Relaxed surfaces of Sn6Li7Pt2Ag9 (Pmm2)

Miller indices refer to the conventional cell with roughly a = 4.6 Å, b = 4.6 Å, c = 19.6 Å. A slab's termination, or an adsorbate's site, needn't be the most stable one. Unless it was free, the lattice is the bulk crystal's, which may come from another functional.

A (010) slab (18 Ag, 14 Li, 4 Pt and 12 Sn atoms), relaxed in RPBE with the first 24 atoms held:
48
Lattice="4.6788 0 0 0 20.4145 0 0 0 21.431" pbc="T T F"
Li 2.339 0.056 9.544
Ag 0 1.755 9.544
Sn 2.339 3.511 9.544
Ag 0 5.293 9.544
Li 2.339 7.032 9.544
Ag 0 8.791 9.544
Sn 2.339 10.567 9.544
Ag 0 12.312 9.544
Li 2.339 14.081 9.544
Ag 0 15.697 9.544
Sn 2.339 17.318 9.544
Pt 0 18.876 9.544
Ag 2.339 1.716 11.887
Li 0 3.51 11.887
Ag 2.339 5.259 11.887
Sn 0 7.037 11.887
Ag 2.339 8.787 11.887
Li 0 10.55 11.887
Ag 2.339 12.338 11.887
Sn 0 14.118 11.887
Pt 2.339 15.757 11.887
Li 0 17.273 11.887
Li 2.339 18.796 11.887
Sn 0 20.381 11.887
Sn 0 14.23 6.915
Sn 0 7.041 7.02
Li 2.339 18.819 7.098
Sn 0 0.015 7.211
Ag 2.339 1.61 7.314
Li 0 3.514 7.29
Li 0 10.538 7.287
Li 0 17.163 7.291
Ag 2.339 5.384 7.35
Ag 2.339 8.694 7.355
Ag 2.339 12.488 7.354
Pt 2.339 15.571 7.494
Pt 0 18.708 13.968
Ag 0 1.855 14.089
Ag 0 5.18 14.089
Ag 0 8.915 14.089
Ag 0 12.271 14.107
Li 2.339 14.02 14.132
Li 2.339 7.025 14.15
Ag 0 15.685 14.264
Sn 2.339 17.325 14.289
Li 2.339 20.405 14.279
Sn 2.339 3.518 14.383
Sn 2.339 10.591 14.371

A (010) slab (18 Ag, 14 Li, 4 Pt and 12 Sn atoms), relaxed in RPBE with the first 24 atoms held:
48
Lattice="4.6788 0 0 0 20.4145 0 0 0 21.431" pbc="T T F"
Sn 0 14.23 5.665
Sn 0 7.041 5.77
Li 2.339 18.819 5.848
Sn 0 0.015 5.961
Li 0 3.514 6.04
Li 0 10.538 6.037
Li 0 17.163 6.041
Ag 2.339 1.61 6.064
Ag 2.339 5.384 6.1
Ag 2.339 8.694 6.105
Ag 2.339 12.488 6.104
Pt 2.339 15.571 6.244
Li 2.339 0.056 8.294
Ag 0 1.755 8.294
Sn 2.339 3.511 8.294
Ag 0 5.293 8.294
Li 2.339 7.032 8.294
Ag 0 8.791 8.294
Sn 2.339 10.567 8.294
Ag 0 12.312 8.294
Li 2.339 14.081 8.294
Ag 0 15.697 8.294
Sn 2.339 17.318 8.294
Pt 0 18.876 8.294
Li 0 3.493 10.489
Li 0 10.583 10.501
Li 0 17.226 10.55
Sn 0 0.005 10.605
Sn 0 7.047 10.667
Sn 0 14.113 10.681
Pt 2.339 15.758 10.654
Li 2.339 18.762 10.656
Ag 2.339 1.849 10.818
Ag 2.339 5.099 10.783
Ag 2.339 8.961 10.797
Ag 2.339 12.168 10.754
Pt 0 18.697 12.648
Ag 0 1.922 12.793
Ag 0 5.085 12.768
Ag 0 9.018 12.78
Ag 0 12.205 12.821
Li 2.339 7.02 12.881
Li 2.339 14.012 12.882
Ag 0 15.719 13.006
Li 2.339 20.398 13.016
Sn 2.339 17.33 13.052
Sn 2.339 10.612 13.343
Sn 2.339 3.517 13.358

A (010) slab (18 Ag, 14 Li, 4 Pt and 12 Sn atoms), relaxed in RPBE with the first 24 atoms held:
48
Lattice="4.6788 0 0 0 20.4145 0 0 0 21.431" pbc="T T F"
Sn 2.339 3.518 5.798
Sn 2.339 10.591 5.81
Ag 0 15.685 5.917
Sn 2.339 17.325 5.892
Li 2.339 20.405 5.902
Li 2.339 7.025 6.031
Li 2.339 14.02 6.049
Ag 0 1.855 6.092
Ag 0 5.18 6.092
Ag 0 8.915 6.092
Ag 0 12.271 6.074
Pt 0 18.708 6.213
Ag 2.339 1.716 8.294
Li 0 3.51 8.294
Ag 2.339 5.259 8.294
Sn 0 7.037 8.294
Ag 2.339 8.787 8.294
Li 0 10.55 8.294
Ag 2.339 12.338 8.294
Sn 0 14.118 8.294
Pt 2.339 15.757 8.294
Li 0 17.273 8.294
Li 2.339 18.796 8.294
Sn 0 20.381 8.294
Li 2.339 14.068 10.442
Li 2.339 7.025 10.472
Li 2.339 0.026 10.558
Sn 2.339 17.329 10.592
Ag 0 1.72 10.66
Sn 2.339 3.547 10.657
Sn 2.339 10.573 10.687
Ag 0 15.557 10.742
Pt 0 18.922 10.743
Ag 0 5.465 10.8
Ag 0 8.616 10.811
Ag 0 12.429 10.817
Pt 2.339 15.536 12.615
Ag 2.339 1.604 12.82
Ag 2.339 5.466 12.794
Ag 2.339 8.59 12.773
Ag 2.339 12.577 12.778
Li 0 3.516 12.883
Li 0 10.514 12.905
Li 0 17.173 12.88
Li 2.339 18.878 12.952
Sn 0 0.056 13.055
Sn 0 7.032 13.408
Sn 0 14.271 13.415

A (010) slab with H added as an adsorbate (36 Ag, 1 H, 28 Li, 8 Pt and 24 Sn atoms), relaxed in RPBE with the first 48 atoms held:
97
Lattice="9.3576 0 0 0 20.4145 0 0 0 21.431" pbc="T T F"
Sn 2.339 3.518 5.798
Sn 7.018 3.518 5.798
Sn 2.339 10.591 5.81
Sn 7.018 10.591 5.81
Ag 0 15.685 5.917
Ag 4.679 15.685 5.917
Sn 2.339 17.325 5.892
Sn 7.018 17.325 5.892
Li 2.339 20.405 5.902
Li 7.018 20.405 5.902
Li 2.339 7.025 6.031
Li 7.018 7.025 6.031
Li 2.339 14.02 6.049
Li 7.018 14.02 6.049
Ag 0 1.855 6.092
Ag 4.679 1.855 6.092
Ag 0 5.18 6.092
Ag 4.679 5.18 6.092
Ag 0 8.915 6.092
Ag 4.679 8.915 6.092
Ag 0 12.271 6.074
Ag 4.679 12.271 6.074
Pt 0 18.708 6.213
Pt 4.679 18.708 6.213
Ag 2.339 1.716 8.294
Ag 7.018 1.716 8.294
Li 0 3.51 8.294
Li 4.679 3.51 8.294
Ag 2.339 5.259 8.294
Ag 7.018 5.259 8.294
Sn 0 7.037 8.294
Sn 4.679 7.037 8.294
Ag 2.339 8.787 8.294
Ag 7.018 8.787 8.294
Li 0 10.55 8.294
Li 4.679 10.55 8.294
Ag 2.339 12.338 8.294
Ag 7.018 12.338 8.294
Sn 0 14.118 8.294
Sn 4.679 14.118 8.294
Pt 2.339 15.757 8.294
Pt 7.018 15.757 8.294
Li 0 17.273 8.294
Li 4.679 17.273 8.294
Li 2.339 18.796 8.294
Li 7.018 18.796 8.294
Sn 0 20.381 8.294
Sn 4.679 20.381 8.294
Li 7.02 14.065 10.437
Li 7.021 0.016 10.541
Li 2.338 7.027 10.48
Li 7.019 7.039 10.486
Li 2.315 14.098 10.46
Ag 0.005 1.718 10.646
Sn 2.349 17.315 10.576
Sn 6.999 17.293 10.593
Li 2.331 20.399 10.614
Ag 4.677 1.708 10.654
Sn 2.343 3.549 10.664
Sn 7.017 3.548 10.669
Sn 2.329 10.58 10.705
Sn 7.022 10.569 10.676
Ag 0.018 15.574 10.748
Pt 4.683 18.923 10.743
Pt 9.343 18.895 10.727
Ag 4.682 5.47 10.79
Ag 9.356 5.467 10.787
Ag 0.004 8.626 10.798
Ag 4.67 8.625 10.796
Ag 4.672 12.398 10.76
Ag 9.352 12.416 10.775
Ag 4.626 15.516 10.784
Pt 7.032 15.502 12.612
Ag 2.364 12.667 12.726
Ag 2.35 1.627 12.826
Ag 7.031 1.578 12.806
Ag 2.34 5.474 12.81
Ag 7.018 5.472 12.809
Ag 2.339 8.578 12.787
Ag 7.016 8.619 12.789
Ag 6.982 12.541 12.772
Pt 2.382 15.733 12.837
Li 4.692 3.522 12.878
Li 9.355 3.523 12.875
Li 4.66 10.539 12.906
Li 0.014 10.552 12.905
Li 4.739 17.172 12.921
Li 7.04 18.909 12.901
Sn 0.037 0.027 13.027
Li 0.02 17.156 12.962
Sn 4.668 0.036 13.055
Li 2.355 18.713 13.083
Sn 4.688 7.039 13.386
Sn 9.347 7.037 13.381
Sn 0.005 14.204 13.351
Sn 4.682 14.253 13.426
H 1.894 16.924 13.89

A (010) slab with H added as an adsorbate (36 Ag, 1 H, 28 Li, 8 Pt and 24 Sn atoms), relaxed in RPBE with the first 48 atoms held:
97
Lattice="9.3576 0 0 0 20.4145 0 0 0 21.431" pbc="T T F"
Sn 0 14.23 5.665
Sn 4.679 14.23 5.665
Sn 0 7.041 5.77
Sn 4.679 7.041 5.77
Li 2.339 18.819 5.848
Li 7.018 18.819 5.848
Sn 0 0.015 5.961
Sn 4.679 0.015 5.961
Li 0 3.514 6.04
Li 4.679 3.514 6.04
Li 0 10.538 6.037
Li 4.679 10.538 6.037
Li 0 17.163 6.041
Li 4.679 17.163 6.041
Ag 2.339 1.61 6.064
Ag 7.018 1.61 6.064
Ag 2.339 5.384 6.1
Ag 7.018 5.384 6.1
Ag 2.339 8.694 6.105
Ag 7.018 8.694 6.105
Ag 2.339 12.488 6.104
Ag 7.018 12.488 6.104
Pt 2.339 15.571 6.244
Pt 7.018 15.571 6.244
Li 2.339 0.056 8.294
Li 7.018 0.056 8.294
Ag 0 1.755 8.294
Ag 4.679 1.755 8.294
Sn 2.339 3.511 8.294
Sn 7.018 3.511 8.294
Ag 0 5.293 8.294
Ag 4.679 5.293 8.294
Li 2.339 7.032 8.294
Li 7.018 7.032 8.294
Ag 0 8.791 8.294
Ag 4.679 8.791 8.294
Sn 2.339 10.567 8.294
Sn 7.018 10.567 8.294
Ag 0 12.312 8.294
Ag 4.679 12.312 8.294
Li 2.339 14.081 8.294
Li 7.018 14.081 8.294
Ag 0 15.697 8.294
Ag 4.679 15.697 8.294
Sn 2.339 17.318 8.294
Sn 7.018 17.318 8.294
Pt 0 18.876 8.294
Pt 4.679 18.876 8.294
Li 4.679 3.491 10.487
Li 0 10.583 10.499
Li 4.679 10.577 10.514
Li 0 3.457 10.555
Pt 2.323 15.775 10.638
Pt 7.035 15.775 10.638
Li 0 17.25 10.559
Li 4.679 17.196 10.554
Sn 0 20.387 10.567
Sn 4.679 20.411 10.611
Sn 0 7.043 10.667
Sn 4.679 7.042 10.671
Ag 2.344 12.166 10.75
Ag 7.013 12.166 10.75
Sn 0 14.092 10.681
Sn 4.679 14.13 10.682
Li 2.363 18.748 10.674
Li 6.995 18.748 10.674
Ag 2.322 1.826 10.823
Ag 7.035 1.826 10.823
Ag 2.334 5.119 10.756
Ag 7.024 5.119 10.756
Ag 2.339 8.942 10.773
Ag 7.018 8.942 10.773
Pt 4.679 18.682 12.634
Ag 4.679 1.93 12.79
Ag 0 5.105 12.791
Ag 4.679 5.075 12.775
Ag 0 9.022 12.793
Ag 4.679 8.995 12.803
Ag 0 12.173 12.817
Ag 4.679 12.225 12.823
Pt 0 18.832 12.812
Ag 0 1.817 12.941
Li 2.345 7.031 12.885
Li 7.013 7.031 12.885
Li 2.321 14.031 12.878
Li 7.037 14.031 12.878
Ag 0 15.796 12.926
Ag 4.679 15.706 13.029
Sn 2.333 17.332 13.069
Sn 7.025 17.332 13.069
Li 2.325 20.383 13.12
Li 7.032 20.383 13.12
Sn 2.322 3.507 13.315
Sn 7.035 3.507 13.315
Sn 2.355 10.594 13.326
Sn 7.003 10.594 13.326
H 0 20.292 13.682

A (010) slab with S added as an adsorbate (36 Ag, 28 Li, 8 Pt, 1 S and 24 Sn atoms), relaxed in RPBE with the first 48 atoms held:
97
Lattice="9.3576 0 0 0 20.4145 0 0 0 21.431" pbc="T T F"
Sn 2.339 3.518 5.798
Sn 7.018 3.518 5.798
Sn 2.339 10.591 5.81
Sn 7.018 10.591 5.81
Ag 0 15.685 5.917
Ag 4.679 15.685 5.917
Sn 2.339 17.325 5.892
Sn 7.018 17.325 5.892
Li 2.339 20.405 5.902
Li 7.018 20.405 5.902
Li 2.339 7.025 6.031
Li 7.018 7.025 6.031
Li 2.339 14.02 6.049
Li 7.018 14.02 6.049
Ag 0 1.855 6.092
Ag 4.679 1.855 6.092
Ag 0 5.18 6.092
Ag 4.679 5.18 6.092
Ag 0 8.915 6.092
Ag 4.679 8.915 6.092
Ag 0 12.271 6.074
Ag 4.679 12.271 6.074
Pt 0 18.708 6.213
Pt 4.679 18.708 6.213
Ag 2.339 1.716 8.294
Ag 7.018 1.716 8.294
Li 0 3.51 8.294
Li 4.679 3.51 8.294
Ag 2.339 5.259 8.294
Ag 7.018 5.259 8.294
Sn 0 7.037 8.294
Sn 4.679 7.037 8.294
Ag 2.339 8.787 8.294
Ag 7.018 8.787 8.294
Li 0 10.55 8.294
Li 4.679 10.55 8.294
Ag 2.339 12.338 8.294
Ag 7.018 12.338 8.294
Sn 0 14.118 8.294
Sn 4.679 14.118 8.294
Pt 2.339 15.757 8.294
Pt 7.018 15.757 8.294
Li 0 17.273 8.294
Li 4.679 17.273 8.294
Li 2.339 18.796 8.294
Li 7.018 18.796 8.294
Sn 0 20.381 8.294
Sn 4.679 20.381 8.294
Li 2.326 14.035 10.417
Li 7.032 14.035 10.417
Ag 0 1.948 10.488
Li 2.322 7.021 10.502
Li 7.036 7.021 10.502
Pt 0 18.821 10.562
Pt 4.679 18.918 10.628
Ag 4.679 1.645 10.705
Sn 2.404 3.575 10.673
Sn 6.954 3.575 10.673
Sn 2.336 10.551 10.668
Sn 7.022 10.551 10.668
Ag 4.679 15.536 10.745
Sn 2.361 17.331 10.667
Sn 6.997 17.331 10.667
Li 2.33 20.333 10.695
Li 7.027 20.333 10.695
Ag 0 5.427 10.771
Ag 4.679 5.528 10.822
Ag 0 8.613 10.8
Ag 4.679 8.621 10.802
Ag 0 12.399 10.778
Ag 4.679 12.388 10.783
Ag 0 15.613 10.784
Pt 2.351 15.407 12.577
Pt 7.007 15.407 12.577
Sn 0 0.038 12.732
Ag 2.404 1.63 12.825
Ag 6.954 1.63 12.825
Ag 2.332 8.606 12.804
Ag 7.026 8.606 12.804
Ag 2.34 12.491 12.782
Ag 7.018 12.491 12.782
Li 0 3.566 12.893
Li 4.679 3.559 12.9
Ag 2.349 5.465 12.853
Ag 7.008 5.465 12.853
Li 0 10.514 12.906
Li 4.679 10.504 12.914
Li 4.679 17.248 12.862
Sn 4.679 20.28 13.044
Li 0 17.326 13.1
Sn 0 7.015 13.37
Sn 4.679 7.062 13.414
Sn 0 14.211 13.387
Sn 4.679 14.216 13.407
Li 2.194 19.73 14.605
Li 7.163 19.73 14.605
S 0 18.989 14.858

A (010) slab with S added as an adsorbate (36 Ag, 28 Li, 8 Pt, 1 S and 24 Sn atoms), relaxed in RPBE with the first 48 atoms held:
97
Lattice="9.3576 0 0 0 20.4145 0 0 0 21.431" pbc="T T F"
Sn 2.339 3.518 5.798
Sn 7.018 3.518 5.798
Sn 2.339 10.591 5.81
Sn 7.018 10.591 5.81
Ag 0 15.685 5.917
Ag 4.679 15.685 5.917
Sn 2.339 17.325 5.892
Sn 7.018 17.325 5.892
Li 2.339 20.405 5.902
Li 7.018 20.405 5.902
Li 2.339 7.025 6.031
Li 7.018 7.025 6.031
Li 2.339 14.02 6.049
Li 7.018 14.02 6.049
Ag 0 1.855 6.092
Ag 4.679 1.855 6.092
Ag 0 5.18 6.092
Ag 4.679 5.18 6.092
Ag 0 8.915 6.092
Ag 4.679 8.915 6.092
Ag 0 12.271 6.074
Ag 4.679 12.271 6.074
Pt 0 18.708 6.213
Pt 4.679 18.708 6.213
Ag 2.339 1.716 8.294
Ag 7.018 1.716 8.294
Li 0 3.51 8.294
Li 4.679 3.51 8.294
Ag 2.339 5.259 8.294
Ag 7.018 5.259 8.294
Sn 0 7.037 8.294
Sn 4.679 7.037 8.294
Ag 2.339 8.787 8.294
Ag 7.018 8.787 8.294
Li 0 10.55 8.294
Li 4.679 10.55 8.294
Ag 2.339 12.338 8.294
Ag 7.018 12.338 8.294
Sn 0 14.118 8.294
Sn 4.679 14.118 8.294
Pt 2.339 15.757 8.294
Pt 7.018 15.757 8.294
Li 0 17.273 8.294
Li 4.679 17.273 8.294
Li 2.339 18.796 8.294
Li 7.018 18.796 8.294
Sn 0 20.381 8.294
Sn 4.679 20.381 8.294
Li 2.339 14.065 10.446
Li 2.339 7.016 10.487
Li 7.018 7.084 10.525
Li 7.018 13.997 10.488
Li 2.339 0.022 10.593
Li 7.018 0.019 10.558
Sn 2.339 3.527 10.639
Sn 7.018 10.558 10.618
Sn 2.339 17.34 10.567
Sn 7.018 17.336 10.581
Ag 4.688 1.713 10.659
Ag 9.349 1.713 10.659
Sn 7.018 3.544 10.672
Ag 4.684 5.422 10.722
Ag 9.353 5.422 10.722
Sn 2.339 10.605 10.693
Ag 4.686 15.55 10.711
Ag 9.35 15.55 10.711
Pt 4.685 18.964 10.731
Pt 9.351 18.964 10.731
Ag 4.697 8.697 10.89
Ag 9.34 8.697 10.89
Ag 4.706 12.359 10.933
Ag 9.33 12.359 10.933
Pt 7.018 15.533 12.586
Pt 2.339 15.619 12.617
Ag 2.339 1.64 12.829
Ag 7.018 1.58 12.814
Ag 2.339 5.356 12.809
Ag 7.018 5.485 12.782
Ag 2.339 8.571 12.753
Ag 2.339 12.636 12.779
Li 4.707 17.211 12.832
Li 9.329 17.211 12.832
Li 4.694 3.527 12.887
Li 9.343 3.527 12.887
Ag 7.018 8.495 12.985
Li 2.339 18.807 13.003
Li 7.018 18.889 12.958
Sn 0.02 0.053 13.067
Sn 4.658 0.053 13.067
Ag 7.018 12.658 13.058
Sn 0.043 6.927 13.332
Sn 4.635 6.927 13.332
Li 4.928 10.525 13.327
Li 9.109 10.525 13.327
Sn 0.016 14.355 13.41
Sn 4.662 14.355 13.41
S 7.018 10.571 14.42

A (010) slab (36 Ag, 28 Li, 8 Pt and 24 Sn atoms), relaxed in RPBE with the first 48 atoms held:
96
Lattice="9.3576 0 0 0 20.4145 0 0 0 21.431" pbc="T T F"
Sn 2.339 3.518 5.798
Sn 7.018 3.518 5.798
Sn 2.339 10.591 5.81
Sn 7.018 10.591 5.81
Ag 0 15.685 5.917
Ag 4.679 15.685 5.917
Sn 2.339 17.325 5.892
Sn 7.018 17.325 5.892
Li 2.339 20.405 5.902
Li 7.018 20.405 5.902
Li 2.339 7.025 6.031
Li 7.018 7.025 6.031
Li 2.339 14.02 6.049
Li 7.018 14.02 6.049
Ag 0 1.855 6.092
Ag 4.679 1.855 6.092
Ag 0 5.18 6.092
Ag 4.679 5.18 6.092
Ag 0 8.915 6.092
Ag 4.679 8.915 6.092
Ag 0 12.271 6.074
Ag 4.679 12.271 6.074
Pt 0 18.708 6.213
Pt 4.679 18.708 6.213
Ag 2.339 1.716 8.294
Ag 7.018 1.716 8.294
Li 0 3.51 8.294
Li 4.679 3.51 8.294
Ag 2.339 5.259 8.294
Ag 7.018 5.259 8.294
Sn 0 7.037 8.294
Sn 4.679 7.037 8.294
Ag 2.339 8.787 8.294
Ag 7.018 8.787 8.294
Li 0 10.55 8.294
Li 4.679 10.55 8.294
Ag 2.339 12.338 8.294
Ag 7.018 12.338 8.294
Sn 0 14.118 8.294
Sn 4.679 14.118 8.294
Pt 2.339 15.757 8.294
Pt 7.018 15.757 8.294
Li 0 17.273 8.294
Li 4.679 17.273 8.294
Li 2.339 18.796 8.294
Li 7.018 18.796 8.294
Sn 0 20.381 8.294
Sn 4.679 20.381 8.294
Li 2.339 14.057 10.444
Li 7.018 14.057 10.444
Li 2.339 7.03 10.481
Li 7.019 7.03 10.481
Li 2.339 0.015 10.565
Li 7.018 0.015 10.565
Sn 2.339 17.312 10.582
Sn 7.018 17.312 10.582
Ag 0 1.715 10.662
Ag 4.679 1.716 10.659
Sn 2.339 3.554 10.665
Sn 7.018 3.554 10.665
Sn 2.34 10.579 10.681
Sn 7.018 10.579 10.681
Ag 0 15.526 10.744
Ag 4.679 15.526 10.744
Pt 0 18.931 10.749
Pt 4.679 18.931 10.747
Ag 0 5.468 10.789
Ag 4.679 5.47 10.789
Ag 0 8.623 10.804
Ag 4.679 8.621 10.805
Ag 0 12.419 10.814
Ag 4.679 12.421 10.816
Pt 2.339 15.534 12.617
Pt 7.018 15.534 12.617
Ag 2.339 1.609 12.811
Ag 7.018 1.609 12.811
Ag 2.339 5.478 12.812
Ag 7.019 5.478 12.812
Ag 2.34 8.601 12.782
Ag 7.018 8.601 12.782
Ag 2.339 12.566 12.785
Ag 7.018 12.566 12.785
Li 0 3.53 12.884
Li 4.679 3.531 12.882
Li 0 10.522 12.916
Li 4.679 10.522 12.916
Li 0 17.155 12.871
Li 4.679 17.156 12.87
Li 2.338 18.86 12.943
Li 7.019 18.86 12.943
Sn 0 0.047 13.066
Sn 4.679 0.046 13.063
Sn 0 7.04 13.391
Sn 4.679 7.039 13.393
Sn 0 14.259 13.423
Sn 4.679 14.259 13.423

A (116) slab (36 Ag, 28 Li, 8 Pt and 24 Sn atoms), relaxed in RPBE with the first 48 atoms held:
96
Lattice="6.6229 0 0 -0.0362 28.487 0 0 0 21.8974" pbc="T T F"
Li 0.006 2.229 9.599
Sn 3.317 2.202 9.573
Ag 4.97 4.633 9.628
Ag 1.659 4.652 9.646
Pt 1.629 28.361 9.617
Li 0 7.069 9.689
Sn 3.311 7.057 9.677
Ag 1.653 9.488 9.732
Ag 4.964 9.485 9.729
Li -0.024 26.119 9.746
Sn 3.287 26.087 9.714
Ag 4.94 28.403 9.659
Li -0.006 11.9 9.77
Sn 3.305 11.896 9.766
Ag 1.647 14.301 9.796
Ag 4.958 14.325 9.819
Pt 1.635 23.816 9.814
Li -0.012 16.733 9.852
Sn 3.299 16.733 9.852
Ag 4.952 19.146 9.89
Ag 1.641 19.174 9.918
Li -0.018 21.518 9.889
Li 4.946 23.873 9.87
Sn 3.293 21.582 9.951
Sn -0.024 28.38 11.946
Ag 1.665 2.323 12.001
Ag 4.976 2.342 12.019
Ag 1.635 26.094 12.032
Pt 4.946 26.051 11.99
Li 3.287 28.407 11.972
Sn 0.006 4.748 12.05
Li 3.317 4.76 12.062
Ag 1.659 7.175 12.102
Ag 4.97 7.178 12.105
Sn 0 9.587 12.139
Li 3.311 9.59 12.143
Sn -0.018 23.777 12.087
Li 3.293 23.809 12.119
Ag 1.653 12.016 12.192
Ag 4.964 11.992 12.169
Sn -0.006 14.423 12.225
Li 3.305 14.423 12.225
Pt 4.952 21.506 12.188
Li 1.641 21.563 12.243
Ag 1.647 16.836 12.264
Ag 4.958 16.864 12.291
Li 3.299 19.209 12.262
Sn -0.012 19.273 12.324
Sn 6.508 4.535 7.044
Sn 0.007 9.414 7.221
Sn 6.493 28.402 7.245
Ag 1.558 2.248 7.323
Li 3.377 4.496 7.25
Sn -0.006 14.249 7.294
Sn 6.588 19.045 7.302
Ag 1.562 6.924 7.376
Ag 5.027 7.004 7.361
Li 3.294 9.405 7.375
Ag 1.585 11.826 7.446
Li 3.414 28.481 7.379
Ag 5.031 11.828 7.451
Li 3.303 14.244 7.457
Ag 5.011 16.639 7.53
Ag 1.567 16.664 7.543
Li 3.293 19.032 7.54
Sn 0.004 23.802 7.502
Li 1.483 26.169 7.507
Pt 5.125 2.233 7.579
Ag 1.574 21.393 7.606
Li 3.387 23.796 7.577
Ag 5.021 21.425 7.661
Pt 5.135 26.035 7.729
Pt 1.743 23.808 14.116
Ag 4.904 0.002 14.26
Pt 1.833 19.266 14.276
Li 0.007 26.068 14.323
Ag 1.709 28.481 14.288
Li 0.019 2.386 14.377
Ag 1.728 4.783 14.37
Ag 4.908 4.794 14.375
Ag 4.97 23.755 14.442
Sn 3.331 26.049 14.429
Li 0.009 7.198 14.455
Ag 1.723 9.618 14.455
Ag 4.901 9.618 14.461
Li 6.605 12.05 14.532
Ag 1.746 14.466 14.54
Ag 4.865 14.533 14.533
Li 0.17 21.566 14.506
Sn 3.214 21.565 14.536
Sn 3.316 2.374 14.574
Sn 3.31 7.195 14.62
Li 0.101 16.897 14.578
Li 4.783 19.272 14.607
Sn 3.321 12.035 14.684
Sn 3.196 16.938 14.788

A (116) slab (36 Ag, 28 Li, 8 Pt and 24 Sn atoms), relaxed in RPBE with the first 48 atoms held:
96
Lattice="6.6229 0 0 -0.0362 28.487 0 0 0 21.8974" pbc="T T F"
Sn 6.508 4.535 5.794
Li 3.377 4.496 6
Sn 0.007 9.414 5.971
Sn -0.006 14.249 6.044
Sn 6.493 28.402 5.995
Ag 1.558 2.248 6.073
Ag 1.562 6.924 6.126
Ag 5.027 7.004 6.111
Li 3.294 9.405 6.125
Sn 6.588 19.045 6.052
Li 3.414 28.481 6.129
Ag 1.585 11.826 6.196
Ag 5.031 11.828 6.201
Li 3.303 14.244 6.207
Pt 5.125 2.233 6.329
Ag 5.011 16.639 6.28
Ag 1.567 16.664 6.293
Li 3.293 19.032 6.29
Sn 0.004 23.802 6.252
Li 3.387 23.796 6.327
Li 1.483 26.169 6.257
Ag 1.574 21.393 6.356
Ag 5.021 21.425 6.411
Pt 5.135 26.035 6.479
Li 0.006 2.229 8.349
Sn 3.317 2.202 8.323
Ag 4.97 4.633 8.378
Ag 1.659 4.652 8.396
Li 0 7.069 8.439
Sn 3.311 7.057 8.427
Pt 1.629 28.361 8.367
Ag 4.94 28.403 8.409
Ag 1.653 9.488 8.482
Ag 4.964 9.485 8.479
Li -0.006 11.9 8.52
Sn 3.305 11.896 8.516
Ag 1.647 14.301 8.546
Li -0.024 26.119 8.496
Sn 3.287 26.087 8.464
Ag 4.958 14.325 8.569
Li -0.012 16.733 8.602
Sn 3.299 16.733 8.602
Ag 4.952 19.146 8.64
Li -0.018 21.518 8.639
Pt 1.635 23.816 8.564
Li 4.946 23.873 8.62
Ag 1.641 19.174 8.668
Sn 3.293 21.582 8.701
Li 3.284 0.055 10.577
Sn 0.068 0.005 10.673
Li 3.328 4.873 10.683
Sn -0.006 4.85 10.787
Li 3.304 9.69 10.797
Li 3.334 19.354 10.84
Sn 6.516 23.954 10.787
Pt 4.852 26.246 10.795
Ag 1.793 2.486 10.931
Ag 4.843 2.451 10.939
Sn 0.007 9.679 10.917
Li 3.307 14.517 10.861
Li 1.609 21.701 10.943
Li 3.381 23.903 10.883
Ag 1.771 26.202 10.898
Ag 1.769 7.276 10.993
Ag 4.861 7.289 11.012
Ag 4.855 12.106 11.045
Sn -0.016 14.513 11.002
Pt 4.926 21.611 11.048
Ag 1.746 12.124 11.084
Ag 1.747 16.937 11.059
Sn 6.568 19.355 11.101
Ag 4.874 16.977 11.222
Pt 1.607 23.891 12.844
Ag 4.815 0.021 12.871
Ag 1.845 0.003 12.985
Ag 1.789 4.807 13.036
Pt 1.904 19.357 12.952
Ag 4.851 4.825 13.059
Li -0.023 26.175 13.066
Li 0.019 2.399 13.156
Li 0.015 7.24 13.24
Ag 1.781 9.672 13.17
Ag 4.846 9.668 13.166
Ag 1.778 14.541 13.248
Ag 4.807 14.614 13.246
Li 6.597 12.109 13.312
Li 0.12 17.009 13.337
Li 4.675 19.378 13.26
Li 0.218 21.542 13.285
Sn 3.187 21.726 13.266
Sn 3.386 25.967 13.302
Ag 5.201 23.755 13.358
Sn 3.327 2.397 13.552
Sn 3.303 7.234 13.559
Sn 3.325 12.104 13.598
Sn 3.158 17.027 13.674
